Relaxed structures from a DFT study of HCN adsorbed on Ru(0001) precovered with 5.9 N per nm²

They can include metastable forms and reference structures, such as a clean host or a free molecule. Learned potentials proposed many of the starting structures, and made any amorphous part.

A slab (CHN7Ru64), relaxed in rev-vdW-DF2 with the first 32 atoms held:
73
Lattice="10.8425 0 0 -5.4212 9.3898 0 0 0 22.5" pbc="T T F"
Ru 0 1.565 6
Ru 2.711 1.565 6
Ru 5.421 1.565 6
Ru 8.132 1.565 6
Ru -1.355 3.912 6
Ru 1.355 3.912 6
Ru 4.066 3.912 6
Ru 6.777 3.912 6
Ru -2.711 6.26 6
Ru 0 6.26 6
Ru 2.711 6.26 6
Ru 5.421 6.26 6
Ru -4.066 8.607 6
Ru -1.355 8.607 6
Ru 1.355 8.607 6
Ru 4.066 8.607 6
Ru 1.355 0.783 8.138
Ru 4.066 0.783 8.138
Ru 6.777 0.783 8.138
Ru 9.487 0.783 8.138
Ru 0 3.13 8.138
Ru 2.711 3.13 8.138
Ru 5.421 3.13 8.138
Ru 8.132 3.13 8.138
Ru -1.355 5.477 8.138
Ru 1.355 5.477 8.138
Ru 4.066 5.477 8.138
Ru 6.777 5.477 8.138
Ru -2.711 7.825 8.138
Ru 0 7.825 8.138
Ru 2.711 7.825 8.138
Ru 5.421 7.825 8.138
Ru 8.162 1.57 10.24
Ru 4.072 3.915 10.229
Ru -2.722 6.267 10.246
Ru -0.013 1.566 10.265
Ru 2.719 1.555 10.27
Ru 5.407 1.576 10.291
Ru -1.327 3.911 10.265
Ru 1.367 3.922 10.29
Ru 6.755 3.934 10.28
Ru 5.408 6.246 10.294
Ru -0.013 6.27 10.287
Ru 2.716 6.267 10.259
Ru -4.057 8.598 10.306
Ru -1.369 8.607 10.251
Ru 1.373 8.581 10.288
Ru 4.052 8.643 10.288
Ru 6.798 0.789 12.322
Ru 8.124 3.136 12.329
Ru 1.403 0.789 12.384
Ru 4.037 0.788 12.385
Ru 2.72 3.071 12.387
Ru 0.046 3.205 12.388
Ru -1.318 5.407 12.383
Ru 1.265 5.468 12.398
Ru 6.749 5.475 12.394
Ru 0.046 7.833 12.382
Ru 5.441 7.79 12.401
Ru 9.467 0.825 12.541
Ru 5.506 3.064 12.486
Ru 4.096 5.439 12.494
Ru -2.732 7.827 12.474
Ru 2.69 7.81 12.455
N 0.154 1.654 13.495
N 4.055 3.783 13.521
N -2.718 6.138 13.493
N 2.583 6.204 13.522
N 4.156 8.524 13.533
N -1.273 8.652 13.496
N 7.818 1.882 13.864
C 6.511 2.025 14.055
H 6.021 1.821 15.02

A slab (CHN7Ru64), relaxed in rev-vdW-DF2 with the first 32 atoms held:
73
Lattice="10.8425 0 0 -5.4212 9.3898 0 0 0 22.5" pbc="T T F"
Ru 0 1.565 6
Ru 2.711 1.565 6
Ru 5.421 1.565 6
Ru 8.132 1.565 6
Ru -1.355 3.912 6
Ru 1.355 3.912 6
Ru 4.066 3.912 6
Ru 6.777 3.912 6
Ru -2.711 6.26 6
Ru 0 6.26 6
Ru 2.711 6.26 6
Ru 5.421 6.26 6
Ru -4.066 8.607 6
Ru -1.355 8.607 6
Ru 1.355 8.607 6
Ru 4.066 8.607 6
Ru 1.355 0.783 8.138
Ru 4.066 0.783 8.138
Ru 6.777 0.783 8.138
Ru 9.487 0.783 8.138
Ru 0 3.13 8.138
Ru 2.711 3.13 8.138
Ru 5.421 3.13 8.138
Ru 8.132 3.13 8.138
Ru -1.355 5.477 8.138
Ru 1.355 5.477 8.138
Ru 4.066 5.477 8.138
Ru 6.777 5.477 8.138
Ru -2.711 7.825 8.138
Ru 0 7.825 8.138
Ru 2.711 7.825 8.138
Ru 5.421 7.825 8.138
Ru 8.145 1.565 10.238
Ru 4.068 3.919 10.246
Ru -2.709 6.27 10.243
Ru -0.008 1.562 10.261
Ru 2.713 1.553 10.27
Ru 5.42 1.56 10.28
Ru -1.351 3.91 10.279
Ru 1.363 3.922 10.281
Ru 6.766 3.917 10.273
Ru -0.007 6.273 10.278
Ru 2.714 6.259 10.258
Ru 5.395 6.261 10.285
Ru -4.046 8.604 10.31
Ru -1.367 8.599 10.256
Ru 1.373 8.615 10.3
Ru 4.064 8.632 10.283
Ru 1.41 0.785 12.392
Ru 4.063 0.801 12.379
Ru 6.762 0.81 12.396
Ru 2.697 3.077 12.379
Ru 5.434 3.091 12.375
Ru 0.061 3.199 12.393
Ru 8.092 3.229 12.443
Ru -1.303 5.412 12.396
Ru 1.265 5.479 12.392
Ru 6.756 5.492 12.359
Ru 0.048 7.834 12.381
Ru 5.446 7.806 12.393
Ru 9.488 0.83 12.501
Ru 4.079 5.461 12.462
Ru -2.749 7.8 12.479
Ru 2.698 7.818 12.451
N 7.99 1.646 13.54
N 0.189 1.676 13.516
N 4.081 3.782 13.485
N 2.59 6.209 13.519
N 4.163 8.534 13.539
N -1.284 8.656 13.47
N -2.716 6.106 13.776
C -2.743 4.79 14.001
H 8.077 4.39 15.025

A slab (CHN7Ru64), relaxed in rev-vdW-DF2 with the first 32 atoms held:
73
Lattice="10.8425 0 0 -5.4212 9.3898 0 0 0 22.5" pbc="T T F"
Ru 0 1.565 6
Ru 2.711 1.565 6
Ru 5.421 1.565 6
Ru 8.132 1.565 6
Ru -1.355 3.912 6
Ru 1.355 3.912 6
Ru 4.066 3.912 6
Ru 6.777 3.912 6
Ru -2.711 6.26 6
Ru 0 6.26 6
Ru 2.711 6.26 6
Ru 5.421 6.26 6
Ru -4.066 8.607 6
Ru -1.355 8.607 6
Ru 1.355 8.607 6
Ru 4.066 8.607 6
Ru 1.355 0.783 8.138
Ru 4.066 0.783 8.138
Ru 6.777 0.783 8.138
Ru 9.487 0.783 8.138
Ru 0 3.13 8.138
Ru 2.711 3.13 8.138
Ru 5.421 3.13 8.138
Ru 8.132 3.13 8.138
Ru -1.355 5.477 8.138
Ru 1.355 5.477 8.138
Ru 4.066 5.477 8.138
Ru 6.777 5.477 8.138
Ru -2.711 7.825 8.138
Ru 0 7.825 8.138
Ru 2.711 7.825 8.138
Ru 5.421 7.825 8.138
Ru 5.434 1.572 10.245
Ru -4.069 8.605 10.237
Ru 0.003 1.552 10.275
Ru 2.707 1.564 10.29
Ru 8.126 1.568 10.251
Ru -1.351 3.915 10.312
Ru 1.364 3.924 10.253
Ru 4.067 3.899 10.272
Ru 6.776 3.904 10.257
Ru 2.699 6.238 10.275
Ru -2.725 6.27 10.275
Ru 0.016 6.257 10.252
Ru 5.426 6.258 10.286
Ru -1.361 8.6 10.287
Ru 1.339 8.623 10.268
Ru 4.077 8.612 10.286
Ru 2.727 7.813 12.336
Ru 1.352 0.803 12.392
Ru 4.049 0.77 12.38
Ru 9.526 0.793 12.386
Ru -0.004 3.085 12.388
Ru 2.746 3.109 12.383
Ru -1.402 5.502 12.391
Ru 4.066 5.524 12.377
Ru 6.806 5.503 12.387
Ru -2.695 7.814 12.395
Ru -0.003 7.865 12.382
Ru 6.782 0.736 12.472
Ru 5.382 3.157 12.465
Ru 8.181 3.159 12.475
Ru 1.383 5.501 12.468
Ru 5.37 7.803 12.488
N 5.322 1.51 13.52
N 8.26 1.511 13.532
N 1.379 3.816 13.476
N 6.788 4.044 13.529
N -0.08 6.324 13.48
N -3.996 8.649 13.485
N 4.481 6.542 14.059
C 3.828 7.678 14.081
H 3.772 8.334 14.964

A slab (CHN7Ru64), relaxed in rev-vdW-DF2 with the first 32 atoms held:
73
Lattice="10.8425 0 0 -5.4212 9.3898 0 0 0 22.5" pbc="T T F"
Ru 0 1.565 6
Ru 2.711 1.565 6
Ru 5.421 1.565 6
Ru 8.132 1.565 6
Ru -1.355 3.912 6
Ru 1.355 3.912 6
Ru 4.066 3.912 6
Ru 6.777 3.912 6
Ru -2.711 6.26 6
Ru 0 6.26 6
Ru 2.711 6.26 6
Ru 5.421 6.26 6
Ru -4.066 8.607 6
Ru -1.355 8.607 6
Ru 1.355 8.607 6
Ru 4.066 8.607 6
Ru 1.355 0.783 8.138
Ru 4.066 0.783 8.138
Ru 6.777 0.783 8.138
Ru 9.487 0.783 8.138
Ru 0 3.13 8.138
Ru 2.711 3.13 8.138
Ru 5.421 3.13 8.138
Ru 8.132 3.13 8.138
Ru -1.355 5.477 8.138
Ru 1.355 5.477 8.138
Ru 4.066 5.477 8.138
Ru 6.777 5.477 8.138
Ru -2.711 7.825 8.138
Ru 0 7.825 8.138
Ru 2.711 7.825 8.138
Ru 5.421 7.825 8.138
Ru 0.011 1.566 10.249
Ru 5.431 1.567 10.245
Ru 8.118 1.549 10.277
Ru 2.702 1.559 10.305
Ru -1.33 3.919 10.272
Ru 1.352 3.934 10.289
Ru 4.085 3.91 10.27
Ru 6.754 3.896 10.263
Ru 2.715 6.241 10.26
Ru -2.692 6.269 10.278
Ru -0.003 6.253 10.254
Ru 5.396 6.253 10.292
Ru -4.065 8.615 10.258
Ru -1.364 8.606 10.266
Ru 1.356 8.604 10.292
Ru 4.089 8.62 10.29
Ru 4.054 0.737 12.385
Ru 6.834 0.716 12.396
Ru 9.408 0.777 12.389
Ru 0.014 3.139 12.389
Ru 2.674 3.126 12.401
Ru 8.097 3.148 12.355
Ru 6.757 5.421 12.364
Ru -2.693 7.831 12.379
Ru 5.397 7.776 12.388
Ru -0.05 7.854 12.382
Ru 2.746 7.898 12.393
Ru 1.373 0.793 12.472
Ru 5.455 3.114 12.51
Ru -1.416 5.442 12.452
Ru 1.322 5.469 12.477
Ru 4.076 5.493 12.455
N 5.43 1.378 13.507
N -0.091 1.623 13.492
N 3.958 3.852 13.538
N -0.073 6.337 13.501
N 2.74 6.381 13.521
N -4.06 8.498 13.486
N 8.127 4.689 13.898
C 7.005 4.029 14.034
H 6.571 3.772 15.009

A slab (CHN7Ru64), relaxed in rev-vdW-DF2 with the first 32 atoms held:
73
Lattice="10.8425 0 0 -5.4212 9.3898 0 0 0 22.5" pbc="T T F"
Ru 0 1.565 6
Ru 2.711 1.565 6
Ru 5.421 1.565 6
Ru 8.132 1.565 6
Ru -1.355 3.912 6
Ru 1.355 3.912 6
Ru 4.066 3.912 6
Ru 6.777 3.912 6
Ru -2.711 6.26 6
Ru 0 6.26 6
Ru 2.711 6.26 6
Ru 5.421 6.26 6
Ru -4.066 8.607 6
Ru -1.355 8.607 6
Ru 1.355 8.607 6
Ru 4.066 8.607 6
Ru 1.355 0.783 8.138
Ru 4.066 0.783 8.138
Ru 6.777 0.783 8.138
Ru 9.487 0.783 8.138
Ru 0 3.13 8.138
Ru 2.711 3.13 8.138
Ru 5.421 3.13 8.138
Ru 8.132 3.13 8.138
Ru -1.355 5.477 8.138
Ru 1.355 5.477 8.138
Ru 4.066 5.477 8.138
Ru 6.777 5.477 8.138
Ru -2.711 7.825 8.138
Ru 0 7.825 8.138
Ru 2.711 7.825 8.138
Ru 5.421 7.825 8.138
Ru 4.084 3.904 10.246
Ru -0.004 6.261 10.246
Ru 8.142 1.546 10.295
Ru -0.014 1.562 10.258
Ru 2.733 1.561 10.296
Ru 5.415 1.589 10.258
Ru -1.345 3.908 10.265
Ru 1.346 3.911 10.277
Ru 6.758 3.91 10.274
Ru -2.695 6.274 10.274
Ru 2.701 6.269 10.288
Ru 5.421 6.257 10.265
Ru -4.081 8.608 10.289
Ru -1.361 8.602 10.251
Ru 1.341 8.599 10.303
Ru 4.061 8.617 10.254
Ru 1.406 0.795 12.388
Ru 4.06 0.772 12.449
Ru 6.81 0.767 12.387
Ru 0.013 3.144 12.377
Ru 2.683 3.138 12.383
Ru 8.102 3.142 12.361
Ru 1.383 5.449 12.379
Ru 4.054 5.513 12.372
Ru 6.793 5.502 12.396
Ru 5.457 7.743 12.4
Ru -2.81 7.829 12.405
Ru 2.679 7.811 12.392
Ru 9.463 0.795 12.475
Ru 5.439 3.16 12.503
Ru -1.377 5.405 12.454
Ru -0.005 7.805 12.459
N 5.517 1.5 13.536
N 0.1 1.625 13.493
N 3.939 3.992 13.505
N 0.079 6.171 13.5
N 4.064 8.498 13.478
N -1.502 8.564 13.527
N -2.67 4.706 13.9
C 7.032 4.078 14.026
H 6.587 3.81 14.991
